Relaxed crystal structures

MgSc2Ga2O7 (P63mc), relaxed in r2SCAN:
{"group": "P6_3mc", "cell": {"a": 3.291, "c": 28.476}, "sites": [["Ga", "2a", 0, 0, 0.25], ["O", "2a", 0, 0, 0.181], ["O", "2a", 0, 0, 0.3178], ["O", "2b", "1/3", "2/3", 0.2482], ["Sc", "2b", "1/3", "2/3", 0.1475], ["Sc", "2b", "1/3", "2/3", 0.3533], ["O", "2b", "1/3", "2/3", 0.6117], ["O", "2b", "1/3", "2/3", 0.8882], ["Ga", "2b", "1/3", "2/3", 0.5439], ["Mg", "2b", "1/3", "2/3", 0.9578], ["O", "2b", "1/3", "2/3", 0.0424], ["O", "2b", "1/3", "2/3", 0.4751]]}

SrNd2Ga2O7 (Cmcm), relaxed in r2SCAN:
{"group": "Cmcm", "cell": {"a": 20.357, "b": 5.454, "c": 5.399}, "sites": [["Sr", "4c", 0, 0.2415, 0.25], ["Nd", "8g", 0.1816, 0.2354, 0.25], ["Ga", "8g", 0.0941, 0.7451, 0.25], ["O", "4c", 0, 0.7145, 0.25], ["O", "8e", 0.0976, 0, 0], ["O", "8e", 0.3889, 0, 0], ["O", "8g", 0.2046, 0.7911, 0.25]]}

CaNd2Ga2O7 (Cmc21), relaxed in r2SCAN:
{"group": "Cmc2_1", "cell": {"a": 20.183, "b": 5.447, "c": 5.354}, "sites": [["Ca", "4a", 0, 0.2616, 0.275], ["Nd", "8b", 0.1813, 0.2664, 0.2678], ["Ga", "8b", 0.0916, 0.7591, 0.2689], ["O", "4a", 0, 0.8283, 0.2635], ["O", "8b", 0.2043, 0.6978, 0.2689], ["O", "8b", 0.0896, 0.5017, 0.5201], ["O", "8b", 0.1141, 0.9986, 1.0173]]}

MgGa2Al2O7 (P21/m), relaxed in r2SCAN:
{"group": "P2_1/m", "cell": {"a": 8.669, "b": 2.939, "c": 9.51, "beta": 94.67}, "sites": [["Ga", "2e", 0.7983, 0.75, 0.1474], ["Ga", "2e", 0.1211, 0.25, 0.2237], ["Al", "2e", 0.4243, 0.75, 0.1153], ["Al", "2e", 0.5599, 0.75, 0.3934], ["Mg", "2e", 0.8497, 0.25, 0.4658], ["O", "2e", 0.6191, 0.75, 0.0237], ["O", "2e", 0.9218, 0.25, 0.1207], ["O", "2e", 0.2219, 0.75, 0.1618], ["O", "2e", 0.4857, 0.25, 0.2406], ["O", "2e", 0.755, 0.75, 0.3296], ["O", "2e", 0.0729, 0.25, 0.4018], ["O", "2e", 0.3825, 0.75, 0.4902]]}

MgSc2Ga2O7 (Pm), relaxed in r2SCAN:
{"group": "Pm", "cell": {"a": 5.691, "b": 3.269, "c": 14.48, "beta": 97.44}, "sites": [["Ga", "1a", 0, 0, 0], ["Ga", "1b", 0.5018, 0.5, -0.0002], ["O", "1a", 0.3319, 0, -0.0021], ["O", "1b", 0.8338, 0.5, -0.0022], ["O", "1a", 0.0429, 0, 0.1353], ["O", "1b", 0.5492, 0.5, 0.1351], ["O", "1a", 0.9533, 0, 0.8631], ["O", "1b", 0.4595, 0.5, 0.8631], ["Sc", "1a", 0.3995, 0, 0.2047], ["Sc", "1b", 0.9049, 0.5, 0.206], ["Sc", "1a", 0.2645, 0, 0.796], ["Sc", "1b", 0.7698, 0.5, 0.7954], ["O", "1a", 0.7593, 0, 0.2778], ["O", "1b", 0.2575, 0.5, 0.2716], ["O", "1a", 0.5756, 0, 0.7194], ["O", "1b", 0.0778, 0.5, 0.7261], ["Ga", "1a", 0.7999, 0, 0.413], ["Mg", "1b", 0.3054, 0.5, 0.4103], ["O", "1a", 0.4859, 0, 0.431], ["O", "1b", 0.9674, 0.5, 0.4282], ["Ga", "1a", 0.5344, 0, 0.5849], ["Mg", "1b", 0.0299, 0.5, 0.5873], ["O", "1a", 0.847, 0, 0.5626], ["O", "1b", 0.3668, 0.5, 0.5657]]}

ZnSc2Ga2O7 (P-6m2), relaxed in r2SCAN:
{"group": "P-6m2", "cell": {"a": 3.277, "c": 28.775}, "sites": [["Ga", "1a", 0, 0, 0], ["O", "1c", "1/3", "2/3", 0], ["O", "2g", 0, 0, 0.0684], ["Zn", "2h", "1/3", "2/3", 0.0898], ["O", "2h", "1/3", "2/3", 0.1577], ["Sc", "2g", 0, 0, 0.1929], ["O", "2i", "2/3", "1/3", 0.2273], ["Ga", "2i", "2/3", "1/3", 0.2952], ["O", "2g", 0, 0, 0.2952], ["O", "2i", "2/3", "1/3", 0.3631], ["Sc", "2g", 0, 0, 0.3976], ["O", "2h", "1/3", "2/3", 0.4321], ["Ga", "1d", "1/3", "2/3", 0.5], ["O", "1b", 0, 0, 0.5]]}

ZnSc2Ga2O7 (P3m1), relaxed in r2SCAN:
{"group": "P3m1", "cell": {"a": 3.278, "c": 28.749}, "sites": [["Ga", "1a", 0, 0, 0], ["O", "1b", "1/3", "2/3", -0.0004], ["O", "1a", 0, 0, 0.0686], ["Zn", "1b", "1/3", "2/3", 0.0897], ["O", "1b", "1/3", "2/3", 0.1582], ["Zn", "1a", 0, 0, 0.1795], ["O", "1a", 0, 0, 0.2476], ["Sc", "1b", "1/3", "2/3", 0.2827], ["O", "1c", "2/3", "1/3", 0.3173], ["Ga", "1c", "2/3", "1/3", 0.3851], ["O", "1b", "1/3", "2/3", 0.3854], ["O", "1c", "2/3", "1/3", 0.4532], ["Sc", "1b", "1/3", "2/3", 0.4875], ["O", "1a", 0, 0, 0.5223], ["Ga", "1a", 0, 0, 0.5901], ["O", "1b", "1/3", "2/3", 0.5904], ["O", "1a", 0, 0, 0.6581], ["Sc", "1b", "1/3", "2/3", 0.6925], ["O", "1c", "2/3", "1/3", 0.7272], ["Ga", "1c", "2/3", "1/3", 0.795], ["O", "1b", "1/3", "2/3", 0.7953], ["O", "1c", "2/3", "1/3", 0.8631], ["Sc", "1b", "1/3", "2/3", 0.8974], ["O", "1a", 0, 0, 0.9321]]}

Lu2ZnGa2O7 (P63mc), relaxed in r2SCAN:
{"group": "P6_3mc", "cell": {"a": 3.402, "c": 28.585}, "sites": [["Ga", "2a", 0, 0, 0.25], ["O", "2a", 0, 0, 0.1828], ["O", "2a", 0, 0, 0.3167], ["O", "2b", "1/3", "2/3", 0.2492], ["Lu", "2b", "1/3", "2/3", 0.1472], ["Lu", "2b", "1/3", "2/3", 0.3534], ["O", "2b", "1/3", "2/3", 0.6105], ["O", "2b", "1/3", "2/3", 0.8901], ["Ga", "2b", "1/3", "2/3", 0.5437], ["Zn", "2b", "1/3", "2/3", 0.9586], ["O", "2b", "1/3", "2/3", 0.0438], ["O", "2b", "1/3", "2/3", 0.4762]]}

CaNd2Ga2O7 (Cc), relaxed in r2SCAN:
{"group": "Cc", "cell": {"a": 19.687, "b": 5.47, "c": 5.428, "beta": 89.69}, "sites": [["Nd", "4a", 0, 0.2561, 0.28], ["Nd", "4a", 0.1905, 0.2619, 0.2302], ["Ca", "4a", 0.821, 0.2654, 0.2146], ["Ga", "4a", 0.1011, 0.7543, 0.2486], ["Ga", "4a", 0.9016, 0.7558, 0.2468], ["O", "4a", 0.0043, 0.823, 0.2355], ["O", "4a", 0.2049, 0.6903, 0.2573], ["O", "4a", 0.803, 0.6873, 0.2689], ["O", "4a", 0.0889, 0.5158, 0.5139], ["O", "4a", 0.1181, 0.9826, 0.9805], ["O", "4a", 0.9207, 0.5316, 0.5288], ["O", "4a", 0.894, 0.9578, 0.9555]]}

SrLa2Ga2O7 (Ama2), relaxed in r2SCAN:
{"group": "Ama2", "cell": {"a": 5.472, "b": 5.518, "c": 20.207}, "sites": [["Sr", "4b", 0.25, 0.246, 0], ["La", "4b", 0.25, 0.2388, 0.3657], ["La", "4b", 0.25, 0.2535, 0.1775], ["Ga", "4b", 0.25, 0.2476, 0.5818], ["Ga", "4b", 0.25, 0.2485, 0.7778], ["O", "4a", 0, 0, 0.0954], ["O", "4a", 0, 0, 0.2698], ["O", "4a", 0, 0, 0.5819], ["O", "4a", 0, 0, 0.7903], ["O", "4b", 0.25, 0.1983, 0.6829], ["O", "4b", 0.25, 0.2774, 0.4815], ["O", "4b", 0.25, 0.2971, 0.8789]]}

CaSm2Ga2O7 (Cc), relaxed in r2SCAN:
{"group": "Cc", "cell": {"a": 19.532, "b": 5.408, "c": 5.469, "beta": 89.92}, "sites": [["Sm", "4a", 0, 0.2607, 0.28], ["Sm", "4a", 0.1915, 0.2592, 0.1894], ["Ca", "4a", 0.8203, 0.2607, 0.1866], ["Ga", "4a", 0.1009, 0.7543, 0.2307], ["Ga", "4a", 0.902, 0.7567, 0.2301], ["O", "4a", 0.0045, 0.8354, 0.2096], ["O", "4a", 0.2039, 0.6789, 0.2527], ["O", "4a", 0.8022, 0.6838, 0.2521], ["O", "4a", 0.0852, 0.5367, 0.5181], ["O", "4a", 0.1206, 0.963, 0.9448], ["O", "4a", 0.9227, 0.537, 0.518], ["O", "4a", 0.8923, 0.9537, 0.9349]]}

BeGa2Al2O7 (P21), relaxed in r2SCAN:
{"group": "P2_1", "cell": {"a": 7.321, "b": 4.559, "c": 7.334, "beta": 119.69}, "sites": [["Al", "2a", -0.0002, 0, 0.0022], ["Al", "2a", 0.1144, -0.0033, 0.6979], ["Ga", "2a", 0.5821, -0.0049, 0.8852], ["Ga", "2a", 0.2991, -0.0062, 0.4178], ["Be", "2a", 0.6742, 0.9312, 0.3354], ["O", "2a", 0.6746, 0.2815, 0.3321], ["O", "2a", 0.1088, 0.2626, 0.4926], ["O", "2a", 0.5057, 0.2643, 0.6256], ["O", "2a", 0.3666, 0.2551, 0.8795], ["O", "2a", 0.949, 0.2446, 0.7771], ["O", "2a", 0.8344, 0.2544, 0.06], ["O", "2a", 0.2228, 0.2505, 0.1687]]}

SrNd2Ga2O7 (Cc), relaxed in r2SCAN:
{"group": "Cc", "cell": {"a": 20.092, "b": 5.492, "c": 5.425, "beta": 90.64}, "sites": [["Nd", "4a", 0, 0.2462, 0.28], ["Nd", "4a", 0.189, 0.2617, 0.2522], ["Sr", "4a", 0.8223, 0.2531, 0.2725], ["Ga", "4a", 0.1007, 0.7514, 0.2715], ["Ga", "4a", 0.9056, 0.7524, 0.2725], ["O", "4a", 0.0067, 0.8133, 0.2648], ["O", "4a", 0.2012, 0.6917, 0.2885], ["O", "4a", 0.8042, 0.7179, 0.268], ["O", "4a", 0.0897, 0.5335, 0.5573], ["O", "4a", 0.1165, 0.9706, 0.9951], ["O", "4a", 0.9211, 0.4941, 0.5167], ["O", "4a", 0.9046, 1.0099, 1.0311]]}

SrNd2Ga2O7 (P42/mnm), relaxed in r2SCAN:
{"group": "P4_2/mnm", "cell": {"a": 5.433, "c": 20.339}, "sites": [["Sr", "4f", 0.244, 0.244, 0], ["Nd", "8j", 0.2377, 0.2377, 0.1817], ["Ga", "8j", 0.2461, 0.2461, 0.4059], ["O", "4g", 0.2765, 0.7235, 0], ["O", "8j", 0.283, 0.283, 0.2953], ["O", "8h", 0, 0.5, 0.1046], ["O", "4e", 0, 0, 0.094], ["O", "4e", 0, 0, 0.3855]]}

SrNd2Ga2O7 (P21/c), relaxed in r2SCAN:
{"group": "P2_1/a", "cell": {"a": 11.08, "b": 9.374, "c": 8.231, "beta": 119.55}, "sites": [["Nd", "4e", 0.0029, 0.0707, 0.2872], ["Sr", "4e", 0.1662, 0.572, 0.2044], ["Nd", "4e", 0.3427, 0.9058, 0.2834], ["Ga", "4e", 0.3026, 0.2322, 0.4399], ["Ga", "4e", 0.0837, 0.21, 0.9886], ["O", "4e", 0.3664, 0.4084, 0.4294], ["O", "4e", 0.1724, 0.2381, 0.5171], ["O", "4e", 0.4176, 0.0811, 0.5545], ["O", "4e", 0.2005, 0.1267, 0.2181], ["O", "4e", 0.1041, 0.4008, 0.9633], ["O", "4e", 0.1194, 0.1366, 0.812], ["O", "4e", 0.9104, 0.1696, 0.9659]]}

SrNd2Ga2O7 (P1), relaxed in r2SCAN:
{"group": "P1", "cell": {"a": 10.374, "b": 5.5, "c": 5.44, "alpha": 90.32, "beta": 89.98, "gamma": 74.55}, "sites": [["Nd", "1a", 0, 0.25, 0.255], ["Sr", "1a", 0.007, 0.7407, 0.7519], ["Nd", "1a", 0.3731, 0.078, 0.2372], ["Nd", "1a", 0.3734, 0.5466, 0.7591], ["Sr", "1a", 0.6408, 0.4343, 0.2491], ["Nd", "1a", 0.6499, 0.9073, 0.7641], ["Ga", "1a", 0.2015, 0.6515, 0.2519], ["Ga", "1a", 0.1972, 0.1441, 0.7457], ["Ga", "1a", 0.8146, 0.8443, 0.2541], ["Ga", "1a", 0.8148, 0.3351, 0.7479], ["O", "1a", 0.0112, 0.8074, 0.2666], ["O", "1a", 0.0088, 0.1982, 0.7106], ["O", "1a", 0.4016, 0.4971, 0.2209], ["O", "1a", 0.4181, 0.092, 0.7678], ["O", "1a", 0.605, 0.9163, 0.2296], ["O", "1a", 0.6032, 0.4986, 0.7531], ["O", "1a", 0.2013, 0.3972, 0.5024], ["O", "1a", 0.1803, 0.3908, 0.0117], ["O", "1a", 0.2238, 0.8847, 0.994], ["O", "1a", 0.2425, 0.8814, 0.4971], ["O", "1a", 0.8253, 0.5802, 0.4949], ["O", "1a", 0.8347, 0.5772, 0.0023], ["O", "1a", 0.8044, 0.0969, 0.0021], ["O", "1a", 0.7859, 0.0949, 0.5099]]}
